Relaxed structures from a DFT study of these cases:
- an O vacancy with added S near the interface of amorphous HfO2 on amorphous In2O3
- an O vacancy near the interface of amorphous HfO2 on amorphous In2O3

They can include metastable forms and reference structures, such as a clean host or a free molecule. Learned potentials proposed many of the starting structures, and made any amorphous part.

A periodic cell (Hf40In52O157S, charge +2), relaxed in r2SCAN:
250
Lattice="11 0 0 0 11 0 0 0 26.2338" pbc="T T T"
O 10.876 9.493 0.016
Hf 7.71 8.143 0.249
O 9.516 7.164 0.301
O 5.819 9.466 0.265
O 10.985 4.573 0.416
Hf 5.567 5.486 0.352
O 3.879 6.457 0.535
In 9.817 0.229 0.649
O 1.051 0.833 0.561
In 1.788 5.707 0.635
O 7.718 0.874 0.744
O 2.718 3.69 0.982
O 2.791 9.688 1.104
In 5.718 0.341 1.4
In 0.76 2.901 1.397
In 4.299 8.295 1.442
O 3.773 1.28 1.584
O 6.494 7.182 1.66
O 8.65 9.357 1.682
O 9.896 1.993 1.883
In 10.71 8.336 1.921
In 7.919 2.863 2.056
O 5.571 4.598 2.113
O 1.517 7.287 2.101
In 2.12 0.152 2.447
O 6.093 2.012 2.648
In 4.179 3.063 2.7
O 1.012 4.779 2.879
O 8.236 4.711 3.056
O 0.186 10.196 3.058
O 5.607 10.144 3.215
O 1.369 1.96 3.273
In 7.467 9.153 3.344
O 4.251 7.481 3.411
In 6.474 5.928 3.471
In 10.14 5.341 3.606
In 2.353 6.444 3.805
O 10.006 7.462 3.754
In 10.289 1.43 3.902
O 8.247 1.971 4.091
O 3.498 4.5 4.173
O 7.133 7.561 4.529
O 2.672 10.532 4.468
In 6.326 0.924 4.561
O 4.333 1.972 4.637
In 1.574 3.607 4.642
O 10.43 3.427 4.759
In 4.226 9.024 4.865
O 7.867 10.407 4.94
In 0.782 9.578 5.024
O 2.228 8.043 5.311
O 6.392 4.971 5.413
In 8.266 3.571 5.48
O 1.265 5.588 5.55
O 10.703 0.452 5.669
O 9.199 5.477 5.66
In 8.931 7.504 5.673
In 4.78 3.669 5.815
In 3.185 0.845 6.09
O 6.67 2.356 6.215
O 5.084 10.649 6.154
O 1.831 2.539 6.411
O 10.346 8.881 6.468
In 8.975 10.56 6.641
O 4.603 7.859 6.651
In 10.745 4.895 6.959
In 2.61 6.705 7.002
In 5.994 6.277 7.137
O 4.155 5.143 7.231
O 7.533 7.84 7.216
O 9.618 3.066 7.394
In 0.316 1.565 7.489
O 4.19 2.267 7.479
O 1.867 10.847 7.527
In 5.988 1.3 7.856
In 5.733 9.261 7.868
O 1.546 4.983 8.099
O 7.398 10.715 8.071
O 10.071 6.446 8.244
O 10.11 0.08 8.368
In 2.959 3.579 8.519
In 0.338 9.224 8.503
O 7.272 5.109 8.578
O 1.722 7.67 8.638
O 4.724 10.846 9.008
In 8.256 7.094 9.078
O 5.88 7.594 9.165
O 1.487 2.131 9.302
In 8.692 3.422 9.297
In 2.669 0.309 9.48
O 6.648 2.326 9.583
In 0.652 6.015 9.655
O 9.535 8.813 9.677
O 10.421 4.321 9.963
In 8.646 10.767 9.972
O 4.051 4.236 10.13
In 6.046 4.441 10.166
O 1.264 10.011 10.319
O 9.366 1.742 10.622
In 5.623 0.751 10.837
O 6.765 9.988 10.879
In 0.411 2.863 11.038
O 3.646 1.306 11.09
O 7.904 7.198 11.186
In 5.735 7.951 11.2
O 7.845 4.212 11.261
O 0.411 7.115 11.389
O 1.659 4.707 11.458
In 1.931 8.582 11.668
O 5.716 5.794 11.813
O 3.601 7.387 11.754
In 9.644 8.232 11.763
In 3.636 5.239 11.973
O 9.09 10.266 12.116
In 8.335 2.548 12.368
O 6.708 1.225 12.541
O 1.047 1.631 12.729
S 3.576 10.257 12.701
O 10.262 3.65 12.835
In 7.667 5.743 12.785
In 0.244 5.466 12.872
In 3.187 1.858 13.071
In 10.669 0.009 13.202
O 4.427 3.48 13.208
O 6.04 8.642 13.208
O 0.263 8.996 13.243
In 7.269 10.329 13.26
O 9.489 6.762 13.382
O 9.32 1.585 13.988
O 7.288 3.749 14.127
O 3.533 9.278 14.122
O 3.972 5.861 14.188
O 1.593 3.999 14.251
Hf 0.196 2.66 14.59
O 6.551 6.28 14.557
O 0.816 6.439 14.63
Hf 4.858 7.711 14.558
Hf 5.358 4.357 14.797
O 8.775 9.284 14.884
O 3.656 0.924 15.01
Hf 10.434 7.931 14.97
O 0.486 0.542 15.082
O 7.024 0.509 15.204
In 2.187 10.433 15.316
Hf 8.082 2.39 15.534
Hf 2.39 5.489 15.519
O 9.787 3.733 15.626
O 1.095 8.721 15.817
O 3.617 3.862 15.981
O 5.891 8.388 16.057
O 6.008 2.774 16.231
O 9.231 6.588 16.197
O 3.291 7.32 16.225
Hf 5.163 0.974 16.303
Hf 7.178 6.965 16.531
O 9.225 1.086 16.615
O 0.986 2.418 16.577
Hf 8.239 10.304 16.588
O 5.744 5.438 16.697
O 10.229 9.841 17.221
Hf 9.463 4.83 17.272
O 8.082 3.381 17.427
O 1.691 5.086 17.357
Hf 0.123 0.75 17.458
Hf 2.136 8.275 17.529
O 1.911 10.438 17.506
O 6.235 10.713 17.453
Hf 2.595 3.151 17.664
O 7.968 8.497 17.702
O 3.864 1.265 17.77
Hf 6.304 4.139 18.045
O 0.437 7.4 18.145
O 7.692 5.747 18.266
O 4.439 3.601 18.554
O 10.599 4.437 18.807
O 1.529 1.6 18.945
Hf 9.897 8.685 18.899
O 8.401 10.507 18.862
O 10.115 1.552 19.079
Hf 6.564 9.69 19.137
O 3.123 9.094 19.169
O 2.993 6.525 19.328
O 5.859 7.833 19.305
Hf 3.011 0.164 19.373
Hf 1.135 5.8 19.437
O 2.147 3.9 19.628
O 8.97 7.316 19.987
O 4.982 10.653 19.974
O 6.175 4.508 20.122
Hf 0.258 2.906 20.155
Hf 7.131 6.447 20.312
O 10.535 9.962 20.267
Hf 8.931 0.642 20.478
Hf 4.148 3.625 20.542
Hf 4 7.72 20.469
O 7.203 1.818 20.614
O 0.46 7.443 20.65
O 3.72 1.683 20.771
O 7.203 10.221 21.086
O 0.296 4.9 21.191
O 1.968 10.741 21.206
O 8.476 5.141 21.282
O 9.596 2.502 21.368
O 5.438 6.751 21.501
Hf 5.673 0.756 21.609
Hf 0.864 9.111 21.763
Hf 7.476 3.514 21.854
O 3.237 4.747 21.918
Hf 9.893 6.547 21.892
O 1.121 2.459 21.979
O 2.77 8.059 22.009
O 7.792 7.564 22.083
O 5.397 2.848 22.176
O 9.323 0.13 22.406
O 10.009 8.538 22.662
O 4.259 10.925 22.747
Hf 2.483 1.052 22.826
Hf 8.055 9.561 22.92
Hf 1.343 4.433 23.02
O 6.452 4.841 23.139
O 0.685 6.459 23.179
Hf 10.238 1.781 23.32
Hf 6.43 6.847 23.438
O 6.785 0.351 23.506
O 8.221 2.814 23.545
Hf 4.441 4.409 23.61
O 6.152 8.873 23.649
O 0.817 0.581 23.812
O 3.006 2.832 23.781
O 1.159 9.028 23.835
O 9.269 6.271 23.937
O 10.788 3.649 24.008
O 4.532 6.453 23.966
Hf 2.6 7.303 24.015
O 2.519 5.216 24.481
Hf 5.011 10.304 24.571
Hf 10.47 7.877 24.726
O 8.572 9.011 24.828
O 3.132 0.452 24.872
O 3.511 8.922 24.906
O 9.36 1.126 25.036
Hf 7.43 1.787 25.127
In 9.41 4.722 25.338
O 6.885 6.558 25.432
O 5.005 3.894 25.49
O 5.485 1.135 25.588
O 1.268 7.332 25.615
Hf 1.78 10.108 25.57
In 3.558 2.261 25.873
O 7.834 3.6 26.202

A periodic cell (Hf40In52O157S, charge +3, net moment 1 μB), relaxed in r2SCAN:
250
Lattice="11 0 0 0 11 0 0 0 26.2338" pbc="T T T"
O 10.87 9.47 -0.001
Hf 7.721 8.112 0.195
Hf 5.571 5.468 0.305
O 9.526 7.158 0.306
O 5.842 9.475 0.262
O 10.945 4.544 0.443
In 1.828 5.594 0.475
In 9.786 0.189 0.645
O 1.046 0.786 0.551
O 3.868 6.408 0.575
O 7.717 0.866 0.74
O 2.689 3.625 0.974
In 0.725 2.798 1.235
O 2.691 9.568 1.174
In 4.343 8.292 1.344
In 5.741 0.345 1.39
O 3.789 1.247 1.589
O 6.463 7.197 1.62
O 8.629 9.365 1.657
O 9.867 1.973 1.887
In 10.652 8.371 1.876
In 7.91 2.909 2.029
O 5.612 4.579 2.081
O 1.463 7.204 2.05
In 2.111 0.164 2.433
O 6.127 2.004 2.658
In 4.217 3.057 2.669
O 1.072 5.071 2.841
O 8.247 4.798 2.937
O 0.192 10.203 3.022
O 1.353 2.054 3.193
O 5.586 10.206 3.249
In 7.432 9.223 3.308
In 6.479 5.955 3.422
O 4.27 7.556 3.365
In 10.112 5.408 3.523
O 10.038 7.521 3.729
In 2.475 6.505 3.801
In 10.289 1.557 3.913
O 3.553 4.538 4.118
O 8.261 2.136 4.164
O 7.123 7.608 4.465
O 2.652 10.635 4.481
In 6.35 1.009 4.604
In 1.644 3.673 4.554
O 4.368 2.034 4.652
O 10.518 3.574 4.721
In 4.226 9.122 4.811
O 7.868 10.479 4.922
In 0.759 9.635 4.987
O 2.236 8.126 5.237
O 6.415 5.025 5.411
O 1.395 5.644 5.527
In 8.244 3.672 5.593
O 9.218 5.57 5.611
In 8.902 7.594 5.595
O 10.691 0.537 5.652
In 4.796 3.724 5.835
In 3.204 0.919 6.116
O 5.084 10.708 6.174
O 6.687 2.395 6.315
O 1.853 2.631 6.346
O 10.323 8.948 6.444
O 4.592 7.933 6.608
In 8.95 10.629 6.639
In 10.832 4.972 6.8
In 2.659 6.79 6.945
In 5.992 6.363 7.147
O 4.154 5.222 7.203
O 7.542 7.945 7.153
In 0.346 1.708 7.455
O 4.18 2.343 7.507
O 9.697 3.249 7.454
O 1.891 10.968 7.567
In 5.682 9.399 7.826
In 5.996 1.441 8.03
O 1.508 5.055 8.103
O 7.431 10.816 8.2
O 10.155 0.214 8.294
O 9.809 6.1 8.4
O 1.572 7.748 8.43
In 0.395 9.428 8.445
In 2.963 3.691 8.546
O 7.181 5.199 8.626
In 8.161 7.312 9.086
O 5.913 7.759 9.096
O 4.728 10.925 9.126
O 1.467 2.243 9.294
In 8.983 4.067 9.349
In 0.599 6.219 9.542
In 2.667 0.445 9.567
O 9.582 8.894 9.597
O 6.429 2.318 9.826
In 8.838 0.054 9.914
O 4.024 4.402 10.119
In 6.035 4.389 10.234
O 1.28 10.073 10.292
O 9.404 2.047 10.516
O 10.645 4.599 10.474
In 5.437 0.801 11.06
In 0.427 2.781 11.129
In 5.496 7.93 11.129
O 3.417 7.32 11.2
O 7.844 7.386 11.195
O 3.46 1.363 11.314
O 7.89 4.393 11.277
O 0.451 7.113 11.38
O 6.278 9.839 11.507
In 9.647 8.298 11.735
In 1.887 8.632 11.655
O 5.71 5.926 11.777
O 1.865 4.291 11.943
O 9.075 10.385 11.891
In 3.654 5.377 12.012
In 8.351 2.698 12.391
O 6.814 1.323 12.474
O 0.899 1.496 12.806
In 0.166 5.439 12.777
In 7.612 5.91 12.801
S 3.673 9.963 12.796
O 10.242 3.614 12.988
In 2.918 2.439 13.104
O 4.569 3.671 13.13
O 0.214 9.002 13.181
In 7.334 10.456 13.23
O 9.471 6.806 13.352
O 4.59 8.704 13.357
In 10.448 10.926 13.397
O 9.185 1.517 13.998
O 7.279 3.701 14.226
O 3.888 5.994 14.25
O 1.614 3.785 14.448
O 8.825 9.44 14.523
O 6.458 6.295 14.565
O 0.764 6.364 14.615
Hf 0.098 2.569 14.66
O 3.58 1.209 14.759
Hf 5.365 4.33 14.837
In 2.292 10.51 14.879
Hf 10.507 7.981 15.017
O 6.866 0.342 15.135
Hf 4.711 7.774 15.128
O 0.464 0.477 15.201
Hf 2.345 5.42 15.548
Hf 7.939 2.226 15.6
O 1.325 8.753 15.564
O 9.679 3.552 15.703
O 6.451 8.495 15.812
O 3.64 3.889 16.022
O 3.944 9.661 15.966
Hf 4.942 0.644 16.194
O 5.916 2.603 16.232
O 9.27 6.428 16.203
Hf 7.32 6.805 16.524
O 3.366 7.088 16.499
Hf 8.089 10.037 16.459
O 9.12 0.803 16.575
O 0.877 2.396 16.681
O 5.79 5.402 16.731
O 10.03 9.202 16.784
Hf 9.44 4.652 17.338
Hf 0.068 0.748 17.44
O 1.67 4.996 17.395
Hf 2.213 8.494 17.398
O 8.038 3.189 17.506
O 6.272 10.693 17.479
O 3.68 1.111 17.661
Hf 2.587 3.071 17.68
O 7.874 8.318 17.813
O 1.517 10.381 17.807
Hf 6.261 3.984 18.023
O 0.66 7.441 18.12
O 7.734 5.585 18.274
O 4.435 3.39 18.568
Hf 9.919 8.579 18.795
O 8.536 10.343 18.779
O 10.614 4.405 18.861
O 1.504 1.601 19.002
O 10.068 1.556 19.052
Hf 6.598 9.647 19.125
O 3.156 8.997 19.173
Hf 2.942 0.106 19.39
Hf 1.235 5.773 19.396
O 5.856 7.806 19.364
O 2.156 3.838 19.647
O 3.174 6.212 19.598
O 9.095 7.172 19.924
O 4.975 10.639 19.936
O 6.16 4.451 20.087
Hf 0.259 2.875 20.165
Hf 7.173 6.38 20.242
O 10.544 9.853 20.218
Hf 8.958 0.555 20.431
Hf 4.121 3.628 20.536
Hf 4.048 7.641 20.504
O 7.227 1.754 20.599
O 0.552 7.359 20.658
O 3.706 1.653 20.782
O 7.234 10.198 21.041
O 0.324 4.855 21.217
O 1.958 10.698 21.227
O 8.462 5.092 21.294
O 9.603 2.432 21.369
Hf 5.646 0.734 21.539
O 5.496 6.629 21.52
Hf 0.87 9.046 21.723
Hf 7.487 3.445 21.836
Hf 9.939 6.478 21.845
O 1.113 2.408 22.019
O 3.222 4.674 22.002
O 7.823 7.546 22.003
O 2.821 8.023 22.055
O 5.403 2.814 22.153
O 9.365 0.062 22.373
O 10.041 8.47 22.639
O 4.278 10.887 22.741
Hf 2.492 1.006 22.833
Hf 8.075 9.511 22.879
Hf 1.35 4.387 23.034
O 6.492 4.744 23.201
O 0.679 6.407 23.23
Hf 10.262 1.72 23.299
Hf 6.504 6.766 23.384
O 6.809 0.284 23.502
O 8.255 2.761 23.532
Hf 4.48 4.345 23.614
O 6.184 8.793 23.651
O 0.841 0.528 23.848
O 3.027 2.769 23.819
O 1.183 8.976 23.824
O 9.24 6.231 23.911
O 10.81 3.578 24.049
O 4.59 6.38 24.01
Hf 2.651 7.268 24.009
O 2.516 5.179 24.535
Hf 5.049 10.268 24.534
Hf 10.491 7.817 24.688
O 8.603 8.968 24.792
O 3.158 0.368 24.894
O 9.373 1.071 25.03
O 3.547 8.857 24.959
Hf 7.447 1.729 25.09
In 9.391 4.657 25.283
O 6.92 6.517 25.422
O 4.989 3.847 25.521
Hf 1.779 10.036 25.543
O 5.499 1.101 25.568
O 1.294 7.329 25.628
In 3.577 2.201 25.859
O 7.83 3.561 26.174

A periodic cell (Hf40In52O157S), relaxed in r2SCAN:
250
Lattice="11 0 0 0 11 0 0 0 26.2338" pbc="T T T"
O 10.89 9.505 0.018
Hf 7.723 8.165 0.212
O 5.855 9.489 0.248
Hf 5.569 5.509 0.327
O 9.53 7.162 0.264
O -0.001 4.594 0.412
O 3.89 6.487 0.535
In 9.845 0.247 0.631
O 1.073 0.843 0.574
In 1.812 5.72 0.574
O 7.739 0.886 0.748
O 2.725 3.7 0.995
O 2.807 9.678 1.123
In 5.733 0.36 1.385
In 0.769 2.928 1.42
In 4.349 8.316 1.447
O 3.781 1.284 1.589
O 6.496 7.227 1.66
O 8.666 9.345 1.673
O 9.911 2.002 1.886
In 10.712 8.328 1.905
In 7.929 2.869 2.039
O 5.569 4.622 2.098
O 1.494 7.248 2.091
In 2.126 0.153 2.45
O 6.096 2.03 2.64
In 4.182 3.077 2.695
O 1.007 4.748 2.902
O 8.248 4.729 3.012
O 0.192 10.187 3.064
O 5.604 10.143 3.188
O 1.372 1.951 3.29
In 7.46 9.144 3.319
O 4.242 7.482 3.409
In 6.488 5.925 3.457
In 10.143 5.324 3.616
O 10.008 7.447 3.743
In 2.345 6.43 3.796
In 10.284 1.417 3.902
O 8.243 1.979 4.082
O 3.494 4.499 4.178
O 7.135 7.558 4.515
O 2.669 10.533 4.48
In 6.324 0.925 4.551
O 4.33 1.974 4.634
In 1.567 3.595 4.666
O 10.422 3.404 4.761
In 4.213 9.017 4.863
O 7.87 10.408 4.915
In 0.781 9.575 5.035
O 2.217 8.029 5.298
O 6.406 4.966 5.407
In 8.282 3.547 5.515
O 1.255 5.573 5.566
O 10.689 0.444 5.676
O 9.211 5.461 5.669
In 8.938 7.49 5.651
In 4.787 3.675 5.813
In 3.183 0.841 6.107
O 5.083 10.646 6.139
O 6.671 2.341 6.214
O 1.816 2.533 6.439
O 10.342 8.87 6.461
O 4.597 7.863 6.638
In 8.961 10.532 6.639
In 10.739 4.892 7.008
In 2.602 6.696 7.007
In 5.998 6.281 7.145
O 4.155 5.146 7.225
O 7.563 7.837 7.19
O 9.6 3.053 7.397
In 0.302 1.543 7.513
O 4.193 2.278 7.456
O 1.859 10.849 7.542
In 5.977 1.297 7.859
In 5.718 9.264 7.865
O 1.55 4.981 8.123
O 7.381 10.706 8.061
O 10.088 6.446 8.273
O 10.088 0.058 8.373
In 2.933 3.546 8.515
In 0.305 9.196 8.537
O 7.264 5.074 8.572
O 1.683 7.656 8.609
O 4.684 10.859 8.983
In 8.265 7.089 9.071
O 5.909 7.56 9.088
O 1.466 2.107 9.332
In 8.662 3.405 9.318
In 2.635 0.281 9.531
O 6.615 2.302 9.589
In 0.67 5.995 9.711
O 9.521 8.804 9.699
O 10.417 4.289 9.916
In 8.612 10.747 9.987
O 4.024 4.134 10.142
In 6.017 4.413 10.162
O 1.268 9.961 10.352
O 9.315 1.741 10.628
In 5.575 0.724 10.843
O 6.673 9.938 10.824
In 0.343 2.848 11.07
O 7.895 7.179 11.146
In 5.684 7.909 11.127
O 3.606 1.2 11.176
O 3.543 7.297 11.225
O 7.806 4.193 11.28
O 0.377 7.103 11.434
O 1.601 4.699 11.501
O 5.699 5.804 11.746
In 1.927 8.515 11.686
In 9.596 8.21 11.836
In 3.608 5.288 11.922
O 9.027 10.263 12.072
In 8.267 2.539 12.415
O 6.685 1.159 12.515
O 0.989 1.583 12.747
O 10.213 3.629 12.841
In 7.603 5.776 12.778
In 3.111 2.053 12.985
In 0.175 5.48 12.973
O 4.435 3.593 13.108
O 6.12 8.474 13.148
S 3.539 9.597 13.156
O 0.129 8.985 13.297
In 7.214 10.255 13.259
In 10.527 10.974 13.306
O 9.416 6.712 13.414
O 9.251 1.544 14.01
O 3.91 5.926 14.097
O 7.219 3.625 14.17
O 1.508 4.031 14.26
Hf 0.128 2.66 14.598
O 6.455 6.187 14.563
Hf 4.867 7.73 14.592
O 0.744 6.495 14.738
O 8.716 9.298 14.727
O 3.644 1.194 14.78
Hf 5.308 4.277 14.817
In 2.268 10.537 14.961
Hf 10.46 8.086 15.142
O 6.893 0.379 15.174
O 0.47 0.568 15.153
Hf 2.378 5.551 15.523
Hf 7.938 2.249 15.598
O 9.688 3.651 15.631
O 1.238 8.87 15.703
O 6.119 8.421 15.931
O 3.569 3.907 15.954
O 9.21 6.528 16.249
O 3.399 7.245 16.19
Hf 4.926 0.65 16.289
O 5.913 2.652 16.263
O 3.772 9.931 16.356
Hf 7.195 6.871 16.536
Hf 8.121 10.134 16.523
O 9.141 0.895 16.606
O 0.908 2.476 16.611
O 5.75 5.371 16.719
O 10.076 9.41 16.92
Hf 9.424 4.745 17.282
Hf 2.389 8.591 17.34
Hf 0.09 0.808 17.432
O 1.738 5.117 17.384
O 8.063 3.26 17.466
O 6.309 10.772 17.529
O 3.702 1.285 17.736
Hf 2.576 3.162 17.674
O 7.858 8.402 17.77
O 1.506 10.446 17.907
Hf 6.27 4.019 18.023
O 0.715 7.534 18.115
O 7.687 5.642 18.274
O 4.404 3.571 18.558
O 10.623 4.495 18.798
Hf 10.018 8.65 18.848
O 8.529 10.397 18.839
O 1.488 1.707 18.976
O 10.073 1.615 19.051
Hf 6.612 9.688 19.148
O 3.166 9.061 19.223
Hf 2.931 0.18 19.382
Hf 1.231 5.881 19.357
O 5.857 7.849 19.366
O 2.138 3.93 19.647
O 3.175 6.296 19.59
O 9.074 7.249 19.912
O 4.978 10.71 19.933
Hf 0.247 2.974 20.147
O 6.169 4.49 20.109
Hf 7.169 6.43 20.241
O 10.548 9.955 20.274
Hf 8.961 0.625 20.441
Hf 4.107 3.707 20.532
Hf 4.048 7.707 20.519
O 7.22 1.818 20.596
O 0.511 7.475 20.63
O 3.7 1.736 20.773
O 7.213 10.262 21.07
O 0.307 4.956 21.192
O 1.961 10.782 21.232
O 8.46 5.16 21.3
O 9.595 2.52 21.358
Hf 5.636 0.799 21.535
O 5.505 6.686 21.526
Hf 0.881 9.13 21.747
Hf 7.472 3.51 21.833
Hf 9.923 6.564 21.842
O 1.11 2.502 22.002
O 3.216 4.749 21.995
O 7.824 7.615 22.005
O 2.805 8.081 22.057
O 5.391 2.875 22.16
O 9.342 0.15 22.388
O 10.036 8.556 22.648
O 4.277 10.959 22.741
Hf 2.486 1.089 22.836
Hf 8.068 9.583 22.894
Hf 1.333 4.475 23.026
O 6.487 4.803 23.205
O 0.668 6.494 23.213
Hf 10.248 1.814 23.297
Hf 6.518 6.82 23.394
O 6.806 0.335 23.525
O 8.223 2.788 23.519
Hf 4.466 4.413 23.62
O 6.182 8.848 23.646
O 0.827 0.622 23.827
O 3.017 2.843 23.825
O 1.181 9.061 23.832
O 9.223 6.307 23.898
O 10.766 3.688 24.01
O 4.593 6.448 23.993
Hf 2.652 7.328 24.02
O 2.513 5.25 24.517
Hf 5.05 10.322 24.54
Hf 10.493 7.893 24.689
O 8.602 9.037 24.81
O 3.151 0.443 24.877
O 3.551 8.931 24.915
O 9.38 1.139 25.03
Hf 7.452 1.785 25.106
In 9.408 4.78 25.34
O 6.914 6.564 25.437
O 4.994 3.902 25.517
O 5.5 1.15 25.584
O 1.3 7.397 25.614
Hf 1.806 10.095 25.574
In 3.556 2.259 25.88
O 7.855 3.608 26.187

A periodic cell (Hf40In52O157S), relaxed in r2SCAN:
250
Lattice="11 0 0 0 11 0 0 0 26.2338" pbc="T T T"
O 10.887 9.499 0.013
Hf 7.721 8.155 0.212
O 5.849 9.485 0.248
Hf 5.553 5.513 0.325
O 9.529 7.162 0.269
O 10.996 4.587 0.399
O 3.875 6.491 0.538
In 9.844 0.241 0.636
O 1.066 0.842 0.569
In 1.801 5.719 0.59
O 7.737 0.878 0.747
O 2.72 3.697 0.993
O 2.801 9.682 1.116
In 5.729 0.359 1.384
In 0.762 2.924 1.413
In 4.34 8.318 1.453
O 3.778 1.285 1.588
O 6.481 7.225 1.656
O 8.658 9.343 1.674
O 9.901 2.002 1.886
In 10.704 8.331 1.906
In 7.922 2.875 2.039
O 5.562 4.626 2.097
O 1.491 7.26 2.094
In 2.118 0.156 2.446
O 6.09 2.032 2.637
In 4.177 3.081 2.694
O 0.997 4.76 2.892
O 8.244 4.744 2.993
O 0.182 10.195 3.055
O 5.598 10.154 3.195
O 1.364 1.958 3.284
In 7.455 9.158 3.325
O 4.234 7.497 3.419
In 6.486 5.929 3.458
In 10.134 5.338 3.618
In 2.338 6.444 3.801
O 10.008 7.462 3.754
In 10.275 1.435 3.906
O 8.231 1.998 4.09
O 3.486 4.508 4.175
O 7.132 7.566 4.511
O 2.656 10.546 4.483
In 6.313 0.94 4.56
O 4.327 1.985 4.64
In 1.558 3.608 4.657
O 10.413 3.42 4.762
In 4.201 9.032 4.876
O 7.851 10.422 4.927
In 0.762 9.586 5.028
O 2.206 8.046 5.302
O 6.398 4.975 5.413
In 8.27 3.558 5.53
O 1.245 5.588 5.559
O 10.674 0.456 5.674
O 9.197 5.474 5.664
In 8.925 7.503 5.664
In 4.773 3.688 5.819
In 3.169 0.856 6.115
O 6.662 2.346 6.231
O 5.062 10.657 6.16
O 1.805 2.543 6.423
O 10.325 8.892 6.463
O 4.582 7.878 6.658
In 8.939 10.552 6.65
In 10.728 4.915 7.003
In 2.591 6.714 7.008
O 4.144 5.165 7.224
In 5.986 6.295 7.162
O 7.54 7.854 7.194
O 9.588 3.081 7.403
In 0.291 1.57 7.508
O 4.175 2.3 7.472
O 1.845 10.878 7.559
In 5.959 1.322 7.887
In 5.69 9.279 7.896
O 1.542 4.999 8.116
O 7.359 10.72 8.092
O 10.06 6.462 8.271
O 10.066 0.097 8.369
In 2.938 3.583 8.549
In 0.302 9.24 8.526
O 7.255 5.102 8.591
O 1.665 7.684 8.6
O 4.666 10.883 9.019
In 8.242 7.125 9.087
O 5.914 7.592 9.133
O 1.445 2.152 9.326
In 8.656 3.437 9.328
In 2.617 0.337 9.554
O 6.602 2.329 9.613
In 0.66 6.024 9.695
O 9.51 8.837 9.686
O 10.411 4.323 9.931
In 8.597 10.777 9.993
O 4.018 4.242 10.148
In 6.015 4.445 10.193
O 1.238 10.009 10.338
O 9.305 1.769 10.633
In 5.538 0.743 10.875
O 6.637 9.941 10.894
In 0.336 2.881 11.078
O 3.594 1.357 11.152
O 7.904 7.235 11.177
O 3.527 7.342 11.24
In 5.654 7.935 11.198
O 7.816 4.224 11.295
O 0.387 7.128 11.414
O 1.62 4.722 11.513
In 1.91 8.562 11.669
O 5.718 5.839 11.774
In 9.626 8.248 11.821
In 3.621 5.369 11.967
O 9.021 10.284 12.065
In 8.249 2.546 12.421
O 6.678 1.156 12.521
O 0.978 1.615 12.744
In 7.654 5.823 12.767
O 10.215 3.669 12.856
In 3.092 2.148 13.007
In 0.208 5.503 12.964
S 3.486 9.804 13.027
O 4.405 3.706 13.151
In 7.19 10.223 13.23
In 10.528 0 13.287
O 6.002 8.484 13.26
O 0.157 9.019 13.269
O 9.483 6.767 13.421
O 9.267 1.56 14.002
O 7.189 3.504 14.152
O 4.005 6.125 14.196
O 1.553 4.02 14.262
Hf 0.129 2.68 14.591
O 6.737 6.027 14.63
O 0.807 6.504 14.718
O 8.737 9.287 14.707
O 3.611 1.254 14.803
Hf 5.388 4.353 14.821
Hf 4.649 8.104 14.804
In 2.252 10.583 14.953
O 0.451 0.582 15.146
Hf 10.476 8.071 15.105
O 6.905 0.366 15.159
Hf 2.436 5.552 15.526
Hf 7.955 2.237 15.6
O 9.687 3.655 15.631
O 1.274 8.866 15.658
O 6.209 8.423 15.935
O 3.609 3.929 15.962
O 3.94 9.791 16.028
Hf 4.973 0.688 16.229
O 5.928 2.641 16.275
O 9.288 6.541 16.287
O 3.379 7.228 16.357
Hf 7.223 6.825 16.485
Hf 8.119 10.106 16.497
O 9.142 0.871 16.601
O 0.908 2.471 16.612
O 5.735 5.383 16.745
O 10.112 9.434 16.903
Hf 9.444 4.742 17.292
Hf 0.094 0.788 17.405
O 1.736 5.094 17.376
Hf 2.273 8.544 17.386
O 8.07 3.255 17.467
O 6.288 10.742 17.505
Hf 2.59 3.157 17.648
O 3.725 1.201 17.69
O 7.906 8.388 17.773
O 1.605 10.477 17.781
Hf 6.277 4.007 18.021
O 0.682 7.518 18.128
O 7.704 5.627 18.265
O 4.421 3.489 18.559
O 10.634 4.465 18.809
Hf 9.934 8.637 18.806
O 8.516 10.397 18.827
O 10.094 1.583 19.044
O 1.512 1.68 18.964
Hf 6.605 9.68 19.131
O 3.163 9.06 19.196
Hf 2.954 0.172 19.373
Hf 1.234 5.843 19.379
O 5.868 7.839 19.359
O 2.153 3.908 19.636
O 3.171 6.291 19.585
O 9.086 7.21 19.918
O 4.983 10.687 19.939
Hf 0.264 2.938 20.142
O 6.166 4.478 20.101
Hf 7.173 6.413 20.232
O 10.552 9.911 20.229
Hf 8.965 0.612 20.434
Hf 4.119 3.675 20.529
Hf 4.056 7.698 20.51
O 7.226 1.801 20.592
O 0.541 7.42 20.656
O 3.705 1.708 20.774
O 7.221 10.243 21.06
O 0.318 4.917 21.195
O 1.958 10.759 21.221
O 8.46 5.136 21.298
O 9.605 2.492 21.351
Hf 5.65 0.773 21.546
O 5.503 6.675 21.519
Hf 0.878 9.103 21.729
Hf 7.474 3.491 21.833
Hf 9.93 6.534 21.842
O 1.117 2.471 21.999
O 3.221 4.723 21.986
O 7.823 7.596 21.999
O 2.815 8.066 22.051
O 5.398 2.852 22.158
O 9.358 0.118 22.373
O 10.037 8.528 22.637
O 4.277 10.935 22.738
Hf 2.49 1.062 22.831
Hf 8.071 9.56 22.885
Hf 1.342 4.446 23.03
O 6.486 4.786 23.199
O 0.664 6.459 23.223
Hf 10.252 1.785 23.293
Hf 6.519 6.804 23.392
O 6.807 0.32 23.51
O 8.23 2.77 23.514
Hf 4.465 4.4 23.619
O 6.183 8.833 23.642
O 0.834 0.597 23.832
O 3.015 2.825 23.82
O 1.178 9.038 23.821
O 9.217 6.287 23.898
O 10.771 3.656 24.007
O 4.595 6.434 23.994
Hf 2.649 7.312 24.016
O 2.523 5.233 24.51
Hf 5.048 10.303 24.541
Hf 10.491 7.875 24.688
O 8.6 9.017 24.801
O 3.155 0.431 24.875
O 3.546 8.918 24.91
O 9.377 1.11 25.021
Hf 7.454 1.768 25.104
In 9.408 4.751 25.324
O 6.91 6.554 25.436
O 4.991 3.895 25.518
O 5.501 1.139 25.576
O 1.297 7.383 25.612
Hf 1.799 10.087 25.563
In 3.553 2.251 25.878
O 7.86 3.585 26.177
